Relaxed crystal structures

SiC (P3m1), relaxed in r2SCAN:
{"group": "P3m1", "cell": {"a": 3.078, "c": 47.85}, "sites": [["Si", "1a", 0, 0, 0], ["Si", "1a", 0, 0, 0.1053], ["Si", "1a", 0, 0, 0.2106], ["Si", "1a", 0, 0, 0.3159], ["Si", "1a", 0, 0, 0.5264], ["Si", "1a", 0, 0, 0.6842], ["Si", "1a", 0, 0, 0.8947], ["Si", "1b", "1/3", "2/3", 0.0527], ["Si", "1b", "1/3", "2/3", 0.2632], ["Si", "1b", "1/3", "2/3", 0.4211], ["Si", "1b", "1/3", "2/3", 0.6316], ["Si", "1b", "1/3", "2/3", 0.7368], ["Si", "1b", "1/3", "2/3", 0.8421], ["Si", "1c", "2/3", "1/3", 0.1579], ["Si", "1c", "2/3", "1/3", 0.3684], ["Si", "1c", "2/3", "1/3", 0.4737], ["Si", "1c", "2/3", "1/3", 0.579], ["Si", "1c", "2/3", "1/3", 0.7895], ["Si", "1c", "2/3", "1/3", 0.9474], ["C", "1a", 0, 0, 0.0395], ["C", "1a", 0, 0, 0.1447], ["C", "1a", 0, 0, 0.25], ["C", "1a", 0, 0, 0.3553], ["C", "1a", 0, 0, 0.5659], ["C", "1a", 0, 0, 0.7238], ["C", "1a", 0, 0, 0.9342], ["C", "1b", "1/3", "2/3", 0.0922], ["C", "1b", "1/3", "2/3", 0.3028], ["C", "1b", "1/3", "2/3", 0.4607], ["C", "1b", "1/3", "2/3", 0.671], ["C", "1b", "1/3", "2/3", 0.7763], ["C", "1b", "1/3", "2/3", 0.8816], ["C", "1c", "2/3", "1/3", 0.1975], ["C", "1c", "2/3", "1/3", 0.4079], ["C", "1c", "2/3", "1/3", 0.5132], ["C", "1c", "2/3", "1/3", 0.6185], ["C", "1c", "2/3", "1/3", 0.8291], ["C", "1c", "2/3", "1/3", 0.987]]}

Sn5Se6 (C2/m), relaxed in r2SCAN:
{"group": "C2/m", "cell": {"a": 7.185, "b": 12.453, "c": 7.199, "beta": 109.18}, "sites": [["Sn", "2a", 0, 0, 0], ["Sn", "4g", 0, 0.3315, 0], ["Sn", "4h", 0, 0.1627, 0.5], ["Se", "4i", 0.2391, 0, 0.7395], ["Se", "8j", 0.2424, 0.1712, 0.2442]]}

MgCl6 (P-1), relaxed in r2SCAN:
{"group": "P-1", "cell": {"a": 3.63, "b": 6.768, "c": 7.378, "alpha": 88.8, "beta": 96.3, "gamma": 89.09}, "sites": [["Mg", "1a", 0, 0, 0], ["Cl", "2i", 0.2151, 0.7493, 0.4695], ["Cl", "2i", 0.0063, 0.3204, 0.7858], ["Cl", "2i", 0.4736, 0.8381, 0.8337]]}

Sn5S6 (C2/m), relaxed in r2SCAN:
{"group": "C2/m", "cell": {"a": 7.566, "b": 11.253, "c": 7.098, "beta": 102.97}, "sites": [["Sn", "2a", 0, 0, 0], ["Sn", "4g", 0, 0.3376, 0], ["Sn", "4h", 0, 0.1681, 0.5], ["S", "4i", 0.1841, 0, 0.7211], ["S", "8j", 0.197, 0.1627, 0.1963]]}

Sn4S5 (C2/m), relaxed in r2SCAN:
{"group": "C2/m", "cell": {"a": 15.25, "b": 3.842, "c": 16.692, "beta": 105.24}, "sites": [["Sn", "4i", 0.0058, 1, 0.2497], ["Sn", "4i", 0.1144, 1, 0.023], ["Sn", "4i", 0.2223, 1, 0.8005], ["Sn", "4i", 0.3313, 1, 0.5804], ["S", "4i", 0.159, 1, 0.5225], ["S", "4i", 0.182, 1, 0.3159], ["S", "4i", 0.2893, 1, 0.094], ["S", "4i", 0.3966, 1, 0.8713], ["S", "4i", 0.4999, 1, 0.3561]]}

Pb8Te (I4/mmm), relaxed in r2SCAN:
{"group": "I4/mmm", "cell": {"a": 10.508, "c": 5.087}, "sites": [["Pb", "8h", 0.3304, 0.3304, 0], ["Pb", "8i", 0.3334, 0, 0], ["Te", "2a", 0, 0, 0]]}

Pb8Te (R-3m), relaxed in r2SCAN:
{"group": "R-3m", "cell": {"a": 3.576, "c": 75.915}, "sites": [["Te", "3a", 0, 0, 0], ["Pb", "6c", 0, 0, 0.7013], ["Pb", "6c", 0, 0, 0.073], ["Pb", "6c", 0, 0, 0.4432], ["Pb", "6c", 0, 0, 0.8146]]}

Sn5S6 (P-1), relaxed in r2SCAN:
{"group": "P-1", "cell": {"a": 6.908, "b": 6.823, "c": 6.855, "alpha": 94.95, "beta": 102.25, "gamma": 106.08}, "sites": [["Sn", "1a", 0, 0, 0], ["Sn", "2i", 0.7146, 0.393, 1.0323], ["Sn", "2i", 0.8252, 0.1819, 0.4988], ["S", "2i", 0.1749, 0.1601, 0.7247], ["S", "2i", 0.094, 0.371, 0.1979], ["S", "2i", 0.3343, -0.0386, 0.206]]}
